Relaxed structures from a DFT study of the 180° domain wall on (010) in polar orthorhombic (Pca21) Hf0.375Zr0.625O2

They can include metastable forms and reference structures, such as a clean host or a free molecule. Learned potentials proposed many of the starting structures, and made any amorphous part.

The alloy with the wall at one place (27 Hf, 144 O and 45 Zr atoms), relaxed in r2SCAN+rVV10:
216
Lattice="5.0681 5.2553 -0.002 -5.0681 5.2553 0.0045 -0.0299 0.011 45.588" pbc="T T T"
O -1.322 1.559 0.017
O 1.221 3.784 0.019
O 3.753 4.12 0.037
O -3.851 6.321 0.005
O -1.317 6.815 0
Zr 0.022 2.545 1.237
Zr -2.52 5.321 1.226
Hf 2.549 5.356 1.231
Zr 0.019 7.81 1.227
O 1.725 1.868 2.271
O -0.811 5.991 2.261
O 4.254 5.981 2.274
O 1.731 7.125 2.274
O -0.917 3.402 2.818
O -3.436 4.464 2.83
O 1.643 4.464 2.812
O -0.872 8.646 2.856
Hf -2.607 2.769 3.91
Zr 2.463 2.763 3.904
Zr -0.067 5.109 3.899
Hf -0.073 10.351 3.91
O -1.316 1.43 4.899
O -3.864 6.437 4.913
O 1.219 6.458 4.908
O -1.315 6.684 4.916
O 1.211 3.826 5.267
O -1.32 4.033 5.259
O 3.759 4.047 5.272
O 1.211 9.076 5.258
Hf -0.054 2.457 6.261
Zr -2.59 5.405 6.27
Zr 2.484 5.41 6.27
Hf -0.055 7.722 6.264
O 1.763 1.942 7.251
O -0.762 5.969 7.263
O 4.31 5.969 7.269
O 1.754 7.193 7.26
O -0.769 3.335 7.945
O -3.31 4.566 7.97
O 1.772 4.562 7.97
O -0.759 8.595 7.962
Zr -2.594 2.782 8.956
Zr 2.473 2.787 8.957
Zr -0.061 5.094 8.96
Hf -0.062 10.34 8.967
O -1.32 1.391 9.944
O -3.861 6.467 9.941
O -1.32 6.663 9.949
O 1.219 6.465 9.954
O 1.221 3.849 10.34
O -1.32 4.027 10.329
O 3.748 4.043 10.334
O 1.208 9.102 10.319
Zr -0.062 2.46 11.315
Zr -2.595 5.412 11.316
Hf 2.479 5.416 11.312
Zr -0.06 7.716 11.32
O 1.778 1.932 12.3
O -0.755 5.948 12.321
O 4.298 5.946 12.318
O 1.793 7.186 12.294
O -0.756 3.33 13.023
O -3.312 4.561 13.019
O 1.766 4.564 13.015
O -0.753 8.581 13.031
Zr -2.594 2.781 14.008
Zr 2.469 2.787 14.008
Hf -0.057 5.08 14.016
Hf -0.063 10.339 14.015
O -1.316 1.401 14.997
O -3.869 6.469 14.993
O 1.208 6.465 14.989
O -1.321 6.647 14.987
O 1.201 3.84 15.382
O -1.317 4.027 15.384
O 3.745 4.035 15.376
O 1.206 9.1 15.371
Hf -0.064 2.453 16.359
Zr -2.605 5.405 16.36
Zr 2.473 5.413 16.367
Zr -0.067 7.718 16.362
O 1.755 1.934 17.349
O -0.781 5.961 17.369
O 4.314 5.957 17.363
O 1.764 7.18 17.367
O -0.777 3.321 18.049
O -3.307 4.553 18.067
O 1.767 4.555 18.066
O -0.766 8.59 18.069
Hf -2.583 2.783 19.052
Zr 2.475 2.778 19.054
Zr -0.059 5.096 19.055
Hf -0.058 10.342 19.062
O -1.328 1.411 20.049
O -3.862 6.449 20.064
O 1.222 6.458 20.064
O -1.321 6.677 20.071
O 1.219 3.82 20.428
O -1.327 4.045 20.405
O 3.747 4.066 20.421
O 1.211 9.065 20.397
Zr -0.079 2.476 21.426
Zr -2.615 5.387 21.421
Hf 2.456 5.395 21.411
Zr -0.072 7.739 21.432
O 1.628 1.818 22.53
O -0.894 6.005 22.491
O 4.169 5.996 22.469
O 1.641 7.068 22.521
O -3.37 4.472 23.045
O 1.721 4.48 23.049
O -0.838 3.341 23.061
O -0.828 8.589 23.083
Hf -2.546 2.722 24.104
Hf 2.526 2.716 24.109
Zr 0.025 5.182 24.088
Zr 0.004 10.441 24.092
O -1.344 1.494 25.306
O 1.205 3.709 25.331
O -1.342 4.205 25.3
O 3.728 4.201 25.316
O -3.861 6.414 25.318
O 1.202 6.421 25.326
O -1.344 6.761 25.347
O 1.204 8.967 25.328
Zr -0.155 2.723 26.541
Hf -2.663 5.192 26.53
Hf 2.396 5.187 26.536
Hf -0.148 8.003 26.539
O -1.851 3.424 27.579
O 3.232 3.418 27.587
O -4.38 4.555 27.569
O 0.7 4.551 27.582
O 0.739 1.895 28.149
O -1.803 6.066 28.134
O 3.284 6.082 28.108
O 0.731 7.151 28.137
Zr -0.078 0.169 29.21
Zr -0.082 5.427 29.207
Zr -2.61 7.78 29.221
Zr 2.452 7.779 29.211
O 1.162 3.852 30.238
O -1.372 4.097 30.232
O 3.695 4.101 30.237
O 1.162 9.108 30.23
O -1.373 1.46 30.572
O -3.905 6.487 30.583
O 1.163 6.49 30.572
O -1.371 6.717 30.58
Zr -0.099 2.814 31.597
Zr -2.626 5.138 31.596
Zr 2.432 5.136 31.598
Zr -0.097 8.069 31.597
O -1.927 3.361 32.596
O 3.147 3.365 32.603
O 0.601 4.596 32.593
O 0.614 9.848 32.585
O 0.655 1.961 33.288
O -1.891 5.999 33.296
O 3.168 6.004 33.289
O 0.642 7.213 33.292
Zr -0.072 0.197 34.285
Hf -0.08 5.457 34.29
Hf -2.609 7.749 34.298
Hf 2.456 7.75 34.287
O 1.183 3.879 35.251
O -1.345 4.07 35.26
O 3.722 4.055 35.263
O 1.196 9.131 35.266
O 1.183 6.513 35.646
O -1.345 1.452 35.654
O -3.874 6.516 35.668
O -1.345 6.691 35.66
Hf -0.076 2.83 36.621
Hf -2.612 5.118 36.625
Zr 2.46 5.127 36.631
Hf -0.078 8.081 36.625
O -1.89 3.365 37.621
O 3.183 3.357 37.629
O -4.428 4.58 37.621
O 0.632 4.574 37.622
O 0.602 1.962 38.322
O -1.935 5.978 38.323
O 3.144 5.981 38.332
O 0.613 7.212 38.312
Zr -0.089 0.188 39.322
Zr -0.102 5.441 39.315
Zr -2.635 7.761 39.324
Zr 2.439 7.763 39.314
O 1.157 3.857 40.338
O -1.369 4.086 40.345
O 3.696 4.087 40.335
O 1.17 9.123 40.33
O -1.368 1.476 40.69
O -3.908 6.484 40.703
O 1.161 6.48 40.67
O -1.379 6.718 40.681
Hf -0.091 2.81 41.692
Hf -2.62 5.14 41.688
Zr 2.45 5.152 41.692
Zr -0.083 8.054 41.695
O -1.796 3.447 42.774
O 3.297 3.464 42.798
O -4.318 4.522 42.76
O 0.74 4.498 42.769
O 0.642 1.919 43.329
O 3.181 6.044 43.335
O -1.869 6.05 43.302
O 0.681 7.176 43.32
Zr 2.35 2.579 44.366
Zr 4.89 5.35 44.362
Zr -0.179 5.365 44.361
Hf 2.376 7.823 44.367
O -1.354 4.115 45.568
O 1.196 6.344 45.584
O 1.193 9.032 45.571

The alloy with the wall at one place (27 Hf, 144 O and 45 Zr atoms), relaxed in r2SCAN+rVV10:
216
Lattice="5.0681 5.2553 0.0022 -5.0681 5.2553 -0.0045 0.0296 -0.0099 45.5877" pbc="T T T"
O -1.285 1.555 0.002
O 3.788 4.101 0.001
O -1.285 6.811 0.004
O 1.263 9.017 0.019
Zr 0.074 2.543 1.214
Hf -2.483 5.333 1.205
Hf 2.593 5.336 1.209
Hf 0.068 7.775 1.212
O -0.765 5.969 2.242
O 1.774 1.847 2.251
O 4.292 5.97 2.254
O 1.76 7.109 2.257
O -0.814 3.371 2.825
O 1.711 4.444 2.788
O -3.34 4.46 2.81
O -0.805 8.626 2.809
Zr -2.539 2.745 3.891
Zr 2.537 2.745 3.887
Zr -0.003 5.097 3.882
Zr 0.001 10.352 3.882
O -1.244 1.415 4.908
O -3.776 6.428 4.903
O 1.291 6.423 4.907
O -1.242 6.668 4.908
O 1.291 3.807 5.246
O 3.823 4.033 5.247
O -1.243 4.034 5.253
O 1.29 9.063 5.257
Zr 0.016 2.457 6.268
Zr -2.517 5.387 6.27
Zr 2.547 5.385 6.27
Zr 0.018 7.705 6.272
O 1.839 1.903 7.275
O -0.685 5.927 7.268
O 4.378 5.929 7.261
O 1.848 7.162 7.271
O -0.723 3.31 7.968
O -3.247 4.52 7.968
O 1.809 4.524 7.968
O -0.735 8.561 7.954
Hf -2.538 2.776 8.966
Hf 2.529 2.77 8.963
Hf -0.005 5.063 8.962
Zr -0.006 10.328 8.956
O -1.271 1.398 9.937
O -3.798 6.46 9.938
O 1.259 6.461 9.926
O -1.27 6.636 9.93
O 1.258 3.822 10.322
O -1.269 4.016 10.331
O 3.799 4 10.326
O 1.271 9.081 10.341
Hf -0.003 2.441 11.298
Hf -2.534 5.403 11.298
Zr 2.525 5.398 11.303
Hf -0.005 7.694 11.294
O 1.813 1.906 12.294
O -0.722 5.943 12.295
O 4.357 5.948 12.296
O 1.802 7.162 12.301
O -0.687 3.308 12.995
O -3.213 4.546 12.998
O 1.842 4.541 13.008
O -0.689 8.563 12.982
Zr -2.517 2.764 13.991
Zr 2.55 2.758 13.991
Zr 0.01 5.079 13.995
Zr 0.019 10.337 13.985
O -1.239 1.413 15.004
O -3.779 6.436 15.01
O 1.29 6.437 15.013
O -1.248 6.653 15.013
O 3.826 4.04 15.344
O 1.285 3.789 15.36
O -1.242 4.041 15.371
O 1.299 9.062 15.361
Hf 0.003 2.459 16.362
Hf -2.53 5.383 16.36
Zr 2.538 5.372 16.367
Zr 0.009 7.722 16.372
O 1.701 1.815 17.442
O 4.259 6.013 17.428
O -0.844 6.014 17.452
O 1.703 7.065 17.479
O -0.738 3.34 18
O -3.266 4.472 17.987
O 1.79 4.48 17.998
O -0.749 8.614 17.988
Hf -2.434 2.709 19.038
Zr -4.968 5.162 19.026
Zr 0.099 5.171 19.043
Zr -2.449 7.938 19.036
O -1.25 1.473 20.26
O 1.301 3.688 20.278
O -1.244 4.172 20.261
O 3.833 4.177 20.261
O -3.773 6.39 20.253
O 1.301 6.384 20.287
O -1.236 6.726 20.266
O 1.301 8.938 20.264
Zr -0.05 2.695 21.493
Zr -2.576 5.169 21.497
Hf 2.509 5.156 21.484
Zr -0.03 7.95 21.492
O -1.736 3.379 22.548
O -4.286 4.512 22.529
O 0.812 4.514 22.535
O -1.749 8.63 22.519
O 0.875 1.836 23.087
O -1.648 6.039 23.083
O 3.409 6.036 23.082
O 0.883 7.115 23.103
Hf 0.048 0.15 24.163
Zr 0.058 5.391 24.165
Zr -2.477 7.74 24.161
Hf 2.585 7.731 24.174
O 1.299 3.813 25.182
O -1.235 4.046 25.174
O 3.846 4.063 25.167
O 1.298 9.075 25.16
O -1.228 1.423 25.515
O -3.779 6.455 25.519
O 1.305 6.468 25.531
O -1.23 6.678 25.534
Hf 0.033 2.78 26.526
Zr -2.503 5.094 26.53
Zr 2.575 5.094 26.534
Hf 0.041 8.045 26.522
O -1.777 3.307 27.52
O -4.331 4.535 27.53
O 0.748 4.53 27.528
O -1.775 8.562 27.51
O 0.74 1.907 28.216
O -1.791 5.938 28.232
O 3.293 5.937 28.233
O 0.752 7.166 28.21
Hf 0.041 0.159 29.226
Zr 0.047 5.411 29.222
Zr -2.492 7.718 29.21
Zr 2.578 7.717 29.224
O 1.309 3.845 30.217
O -1.231 4.028 30.209
O 3.837 4.044 30.204
O 1.295 9.104 30.201
O -1.231 1.391 30.595
O -3.771 6.466 30.58
O 1.308 6.468 30.602
O -1.232 6.663 30.589
Zr 0.044 2.783 31.579
Zr -2.494 5.094 31.578
Hf 2.574 5.083 31.574
Zr 0.042 8.045 31.578
O -1.809 8.573 32.55
O -1.798 3.313 32.563
O -4.329 4.553 32.583
O 0.751 4.557 32.581
O 0.741 1.916 33.283
O -1.778 5.939 33.284
O 3.287 5.94 33.276
O 0.731 7.177 33.289
Hf 0.04 0.168 34.276
Hf 0.043 5.417 34.275
Zr -2.489 7.722 34.268
Zr 2.577 7.714 34.269
O 3.843 4.038 35.245
O 1.297 3.845 35.257
O -1.22 4.031 35.256
O 1.302 9.11 35.252
O -1.22 1.407 35.642
O -3.771 6.477 35.642
O 1.305 6.464 35.636
O -1.224 6.657 35.637
Hf 0.04 2.791 36.62
Zr -2.49 5.092 36.625
Zr 2.584 5.094 36.624
Zr 0.053 8.042 36.625
O -1.776 3.314 37.625
O -4.322 4.55 37.632
O 0.753 4.536 37.625
O -1.781 8.574 37.609
O 0.735 1.917 38.316
O 3.282 5.945 38.337
O -1.779 5.95 38.321
O 0.77 7.175 38.321
Hf 0.034 0.16 39.319
Zr 0.045 5.405 39.319
Zr -2.502 7.724 39.305
Hf 2.573 7.717 39.322
O 1.309 3.832 40.335
O -1.237 4.035 40.32
O 3.84 4.059 40.327
O 1.303 9.083 40.309
O -1.236 1.427 40.676
O -3.771 6.442 40.662
O 1.315 6.451 40.683
O -1.231 6.689 40.674
Zr 0.054 2.763 41.693
Zr -2.474 5.113 41.678
Hf 2.595 5.107 41.677
Zr 0.059 8.025 41.687
O -4.196 4.496 42.746
O 0.877 4.507 42.738
O -1.652 3.425 42.791
O -1.662 8.686 42.774
O 0.817 1.903 43.325
O -1.727 6.023 43.311
O 3.332 6.023 43.31
O 0.805 7.168 43.337
Zr -0.041 0.063 44.352
Zr -0.028 5.317 44.35
Hf -2.541 7.78 44.36
Hf 2.519 7.784 44.372
O 1.295 3.762 45.569
O -1.256 4.097 45.58
O -3.776 6.307 45.559
O 1.288 6.311 45.576

The alloy with the wall at one place (27 Hf, 144 O and 45 Zr atoms), relaxed in r2SCAN+rVV10:
216
Lattice="5.0681 5.2553 0 -5.0681 5.2553 0 0.0597 -0.0201 45.5877" pbc="T T T"
O -1.289 1.557 0.002
O 3.782 4.103 -0.002
O -1.288 6.813 0.004
O 1.258 9.018 0.015
Zr 0.069 2.545 1.214
Hf -2.487 5.333 1.205
Hf 2.589 5.336 1.209
Hf 0.064 7.778 1.212
O -0.776 5.974 2.246
O 1.764 1.844 2.255
O 4.282 5.975 2.256
O 1.75 7.106 2.26
O -0.825 3.377 2.82
O 1.7 4.442 2.782
O -3.351 4.457 2.805
O -0.815 8.632 2.808
Zr -2.541 2.745 3.89
Zr 2.536 2.745 3.885
Zr -0.003 5.101 3.881
Zr 0 10.357 3.883
O -1.244 1.423 4.911
O -3.776 6.427 4.912
O 1.291 6.422 4.91
O -1.243 6.675 4.911
O 1.292 3.806 5.243
O 3.823 4.041 5.243
O -1.243 4.041 5.25
O 1.291 9.062 5.252
Zr 0.014 2.463 6.27
Zr -2.517 5.388 6.272
Zr 2.546 5.385 6.271
Zr 0.017 7.712 6.274
O 1.823 1.896 7.288
O -0.7 5.939 7.278
O 4.361 5.941 7.269
O 1.834 7.158 7.281
O -0.743 8.573 7.949
O -0.731 3.32 7.963
O -3.254 4.517 7.961
O 1.799 4.521 7.959
Hf -2.531 2.773 8.965
Hf 2.536 2.77 8.961
Hf 0.002 5.075 8.961
Zr 0.003 10.341 8.957
O -1.262 1.42 9.964
O -3.792 6.448 9.973
O 1.266 6.447 9.95
O -1.265 6.659 9.952
O 1.263 3.799 10.31
O -1.264 4.048 10.32
O 3.805 4.035 10.31
O 1.276 9.059 10.329
Hf -0.012 2.466 11.316
Hf -2.543 5.39 11.314
Zr 2.519 5.385 11.32
Hf -0.014 7.719 11.309
O 1.679 1.825 12.403
O -0.851 6.035 12.388
O 4.219 6.047 12.41
O 1.673 7.091 12.397
O -0.738 3.369 12.944
O 1.787 4.498 12.949
O -0.745 8.629 12.931
O -3.264 4.5 12.952
Zr -2.438 2.686 13.983
Zr -4.964 5.173 13.99
Zr 0.08 5.17 13.988
Zr -2.441 7.947 13.986
O -1.236 1.478 15.239
O 1.293 3.682 15.215
O -1.236 4.17 15.224
O 3.833 4.174 15.208
O -3.773 6.385 15.246
O 1.295 6.389 15.209
O -1.242 6.718 15.211
O 1.303 8.939 15.219
Hf -0.043 2.716 16.443
Hf -2.576 5.144 16.442
Zr 2.5 5.171 16.436
Zr -0.042 7.946 16.442
O -1.75 3.363 17.488
O -4.277 4.513 17.476
O 0.779 4.502 17.472
O -1.741 8.628 17.485
O 0.834 1.856 18.045
O -1.676 6.034 18.016
O 0.869 7.103 18.046
O 3.372 6.024 18.059
Zr 0.033 0.128 19.115
Zr 0.032 5.384 19.114
Zr -2.505 7.733 19.112
Hf 2.572 7.721 19.125
O 1.282 3.818 20.134
O -1.261 4.04 20.122
O 3.81 4.057 20.136
O 1.283 9.056 20.12
O -1.265 1.411 20.491
O -3.791 6.447 20.476
O 1.288 6.445 20.48
O -1.255 6.665 20.47
Zr 0.016 2.769 21.49
Zr -2.52 5.085 21.49
Hf 2.552 5.087 21.486
Zr 0.019 8.027 21.489
O -1.807 3.322 22.496
O -4.351 4.552 22.483
O 0.741 4.553 22.482
O -1.819 8.577 22.476
O 0.735 1.909 23.187
O 3.271 5.948 23.184
O -1.787 5.952 23.181
O 0.751 7.179 23.187
Hf 0.025 0.16 24.18
Zr 0.037 5.405 24.181
Zr -2.498 7.713 24.182
Hf 2.564 7.706 24.185
O 1.29 9.094 25.148
O 1.292 3.833 25.169
O -1.242 4.012 25.159
O 3.839 4.028 25.158
O -1.235 1.4 25.542
O -3.785 6.465 25.55
O 1.297 6.479 25.554
O -1.235 6.654 25.559
Hf 0.028 2.78 26.524
Zr -2.507 5.08 26.528
Zr 2.57 5.082 26.532
Hf 0.034 8.045 26.522
O -1.796 3.296 27.514
O 0.728 4.531 27.52
O -1.795 8.551 27.509
O 0.718 9.79 27.525
O 0.713 1.91 28.227
O -1.817 5.925 28.241
O 3.268 5.924 28.241
O 0.726 7.168 28.221
Hf 0.028 0.155 29.227
Zr 0.033 5.408 29.223
Zr -2.506 7.71 29.217
Zr 2.565 7.709 29.224
O 1.297 3.843 30.215
O -1.242 4.019 30.207
O 3.826 4.035 30.203
O 1.284 9.102 30.197
O -1.243 1.383 30.598
O -3.783 6.462 30.587
O 1.297 6.464 30.604
O -1.244 6.655 30.592
Zr 0.033 2.778 31.579
Zr -2.505 5.088 31.577
Hf 2.563 5.077 31.574
Zr 0.031 8.04 31.578
O -1.81 3.308 32.562
O 3.247 3.312 32.553
O -4.342 4.548 32.581
O 0.739 4.553 32.58
O 0.729 1.912 33.284
O -1.79 5.933 33.284
O 3.274 5.934 33.275
O 0.719 7.173 33.29
Hf 0.03 0.163 34.276
Hf 0.033 5.413 34.275
Zr -2.5 7.717 34.273
Zr 2.567 7.71 34.266
O 3.834 4.034 35.244
O 1.293 9.106 35.249
O 1.288 3.841 35.256
O -1.229 4.026 35.255
O -1.23 1.402 35.642
O -3.781 6.473 35.647
O 1.296 6.46 35.636
O -1.234 6.652 35.637
Hf 0.031 2.787 36.619
Zr -2.499 5.088 36.625
Zr 2.575 5.09 36.624
Zr 0.044 8.038 36.624
O -1.786 3.311 37.624
O -4.332 4.546 37.631
O 0.742 4.533 37.624
O -1.791 8.571 37.613
O 0.726 1.914 38.316
O -1.788 5.947 38.321
O 3.273 5.942 38.335
O 0.761 7.172 38.321
Hf 0.026 0.158 39.318
Zr 0.037 5.402 39.318
Zr -2.51 7.721 39.309
Hf 2.565 7.715 39.32
O 1.301 3.83 40.334
O -1.245 4.033 40.318
O 3.831 4.057 40.325
O 1.294 9.081 40.306
O -1.243 1.425 40.675
O -3.779 6.44 40.666
O 1.308 6.448 40.682
O -1.238 6.687 40.673
Zr 0.047 2.762 41.692
Zr -2.481 5.112 41.678
Hf 2.588 5.105 41.676
Zr 0.051 8.023 41.686
O -4.202 4.495 42.745
O 0.871 4.506 42.737
O -1.657 3.424 42.791
O -1.667 8.685 42.778
O 0.813 1.903 43.325
O -1.732 6.023 43.31
O 3.327 6.023 43.307
O 0.801 7.168 43.337
Zr -0.033 5.317 44.35
Zr 5.023 5.319 44.351
Hf -2.546 7.78 44.364
Hf 2.514 7.784 44.369
O 1.321 3.752 45.567
O -1.231 4.088 45.578
O -3.75 6.297 45.564
O 1.314 6.301 45.576

The alloy with the wall at one place (27 Hf, 144 O and 45 Zr atoms), relaxed in r2SCAN+rVV10:
216
Lattice="5.0681 5.2553 0 -5.0681 5.2553 0 0.0597 -0.0201 45.5877" pbc="T T T"
O -1.326 1.557 0.01
O -1.328 4.108 0.003
O 3.745 4.102 0.012
O 1.218 6.322 -0.001
O -1.325 6.814 0.013
O 1.22 9.019 0.024
Zr 0.032 2.546 1.224
Hf -2.523 5.336 1.215
Hf 2.553 5.34 1.219
Hf 0.027 7.779 1.222
O 1.733 1.852 2.261
O -0.808 5.975 2.253
O 4.25 5.976 2.263
O 1.718 7.113 2.267
O -0.857 3.378 2.833
O 1.667 4.448 2.796
O -3.383 4.463 2.818
O -0.847 8.633 2.822
Zr -2.577 2.75 3.9
Zr 2.499 2.75 3.896
Zr -0.04 5.103 3.892
Zr -0.037 10.358 3.894
O -1.28 1.423 4.917
O -3.813 6.434 4.917
O 1.254 6.429 4.916
O -1.279 6.676 4.917
O 1.255 3.814 5.255
O -1.28 4.041 5.262
O 3.786 4.04 5.256
O 1.254 9.07 5.264
Zr -0.021 2.464 6.277
Zr -2.552 5.395 6.28
Zr 2.512 5.393 6.28
Zr -0.018 7.713 6.282
O 1.806 1.912 7.283
O -0.719 5.934 7.276
O 4.344 5.936 7.267
O 1.815 7.172 7.279
O -0.757 3.318 7.979
O -3.281 4.529 7.978
O 1.776 4.533 7.978
O -0.768 8.569 7.969
Hf -2.573 2.786 8.976
Hf 2.494 2.78 8.973
Hf -0.04 5.072 8.972
Zr -0.041 10.337 8.969
O -1.305 1.405 9.943
O -3.833 6.472 9.949
O 1.224 6.473 9.932
O -1.305 6.644 9.936
O 1.223 3.835 10.332
O -1.304 4.022 10.341
O 3.764 4.007 10.338
O 1.236 9.094 10.349
Hf -0.036 2.449 11.306
Hf -2.566 5.416 11.306
Zr 2.492 5.411 11.311
Hf -0.037 7.702 11.302
O 1.794 1.924 12.294
O -0.741 5.946 12.292
O 4.338 5.95 12.293
O 1.784 7.182 12.298
O -0.713 3.312 13.009
O -3.24 4.563 13.013
O 1.816 4.558 13.022
O -0.714 8.568 13.003
Zr -2.559 2.783 14.002
Zr 2.508 2.777 14.001
Zr -0.033 5.084 14.005
Zr -0.022 10.342 13.999
O -1.28 1.408 14.991
O -3.819 6.465 14.999
O 1.248 6.469 14.991
O -1.29 6.648 14.993
O 1.245 3.831 15.38
O -1.283 4.026 15.39
O 3.787 4.026 15.367
O 1.258 9.103 15.379
Hf -0.019 2.452 16.356
Hf -2.555 5.412 16.356
Zr 2.512 5.409 16.358
Zr -0.02 7.717 16.362
O 4.349 5.95 17.348
O 1.797 1.912 17.355
O -0.748 5.947 17.358
O 1.801 7.166 17.374
O -3.242 4.538 18.048
O -0.716 3.308 18.054
O 1.817 4.545 18.057
O -0.723 8.576 18.06
Hf -2.531 2.786 19.048
Zr -0.005 5.099 19.049
Zr -0.005 10.35 19.049
Zr 2.522 2.773 19.056
O -1.278 1.421 20.059
O -3.802 6.452 20.062
O 1.276 6.457 20.065
O -1.264 6.678 20.069
O 1.272 3.825 20.422
O -1.271 4.056 20.399
O 3.8 4.063 20.425
O 1.272 9.064 20.4
Zr -0.026 2.482 21.424
Zr -2.559 5.386 21.427
Hf 2.517 5.402 21.417
Zr -0.015 7.741 21.425
O 1.687 1.842 22.501
O -0.854 6.036 22.513
O 4.229 6.01 22.493
O 1.702 7.087 22.511
O -0.796 3.366 23.048
O 1.768 4.498 23.046
O -3.316 4.502 23.061
O -0.751 8.62 23.077
Hf -2.48 2.714 24.103
Zr 2.598 2.694 24.097
Zr 0.07 5.171 24.094
Hf 0.047 10.417 24.099
O -1.275 1.483 25.297
O 1.256 3.686 25.317
O -1.277 4.174 25.319
O 3.797 4.186 25.332
O -3.828 6.39 25.316
O 1.257 6.409 25.322
O -1.28 6.732 25.349
O 1.25 8.949 25.314
Hf -0.076 2.696 26.527
Zr -2.622 5.168 26.546
Hf -0.071 7.968 26.542
Zr 2.447 5.168 26.55
O -1.778 3.331 27.571
O 0.745 4.466 27.587
O -1.781 8.589 27.576
O 0.741 9.726 27.596
O 0.81 1.811 28.121
O 0.824 7.065 28.117
O -1.727 5.993 28.16
O 3.36 5.995 28.15
Hf -0.003 0.129 29.223
Zr 0 5.377 29.22
Zr -2.541 7.726 29.21
Zr 2.531 7.727 29.213
O 1.248 3.808 30.24
O -1.292 4.042 30.23
O 3.777 4.06 30.225
O 1.235 9.066 30.222
O -1.292 1.4 30.578
O -3.832 6.439 30.569
O 1.248 6.439 30.585
O -1.291 6.669 30.577
Zr -0.018 2.765 31.592
Zr -2.555 5.091 31.591
Hf 2.513 5.08 31.585
Zr -0.019 8.027 31.59
O -1.843 3.312 32.581
O 3.214 3.316 32.571
O 0.706 4.543 32.598
O 0.694 9.793 32.599
O 0.706 1.9 33.283
O -1.815 5.939 33.283
O 3.251 5.941 33.272
O 0.696 7.161 33.289
Hf -0.008 0.158 34.285
Hf -0.006 5.407 34.284
Zr -2.538 7.717 34.282
Zr 2.528 7.709 34.276
O 1.248 3.835 35.269
O -1.269 4.027 35.268
O 3.793 4.035 35.257
O 1.253 9.1 35.262
O -1.27 1.402 35.649
O 1.255 6.455 35.644
O -1.273 6.652 35.644
O -3.821 6.468 35.654
Hf -0.009 2.784 36.631
Zr -2.539 5.087 36.637
Zr 2.536 5.089 36.636
Zr 0.004 8.034 36.636
O -1.823 3.31 37.636
O 3.241 3.314 37.625
O 0.706 4.529 37.636
O 0.699 9.798 37.643
O 0.69 1.911 38.325
O -1.824 5.946 38.33
O 3.237 5.941 38.344
O 0.725 7.168 38.33
Hf -0.012 0.155 39.329
Zr -0.001 5.4 39.329
Zr -2.548 7.72 39.32
Hf 2.527 7.713 39.331
O 1.263 3.828 40.345
O -1.284 4.032 40.33
O 3.793 4.056 40.337
O 1.256 9.078 40.317
O -1.281 1.423 40.686
O -3.817 6.438 40.677
O 1.269 6.446 40.693
O -1.277 6.686 40.683
Zr 0.009 2.76 41.703
Zr -2.519 5.111 41.689
Hf 2.55 5.104 41.688
Zr 0.013 8.021 41.697
O 0.835 4.503 42.749
O -1.693 3.424 42.802
O 3.364 3.429 42.789
O -4.239 4.492 42.757
O 0.776 1.9 43.334
O -1.77 6.022 43.32
O 3.289 6.021 43.318
O 0.763 7.165 43.346
Hf 2.484 2.525 44.374
Zr -0.069 5.316 44.361
Zr 4.986 5.318 44.362
Hf 2.476 7.784 44.379
O 1.283 3.754 45.576
O -3.787 6.298 45.574
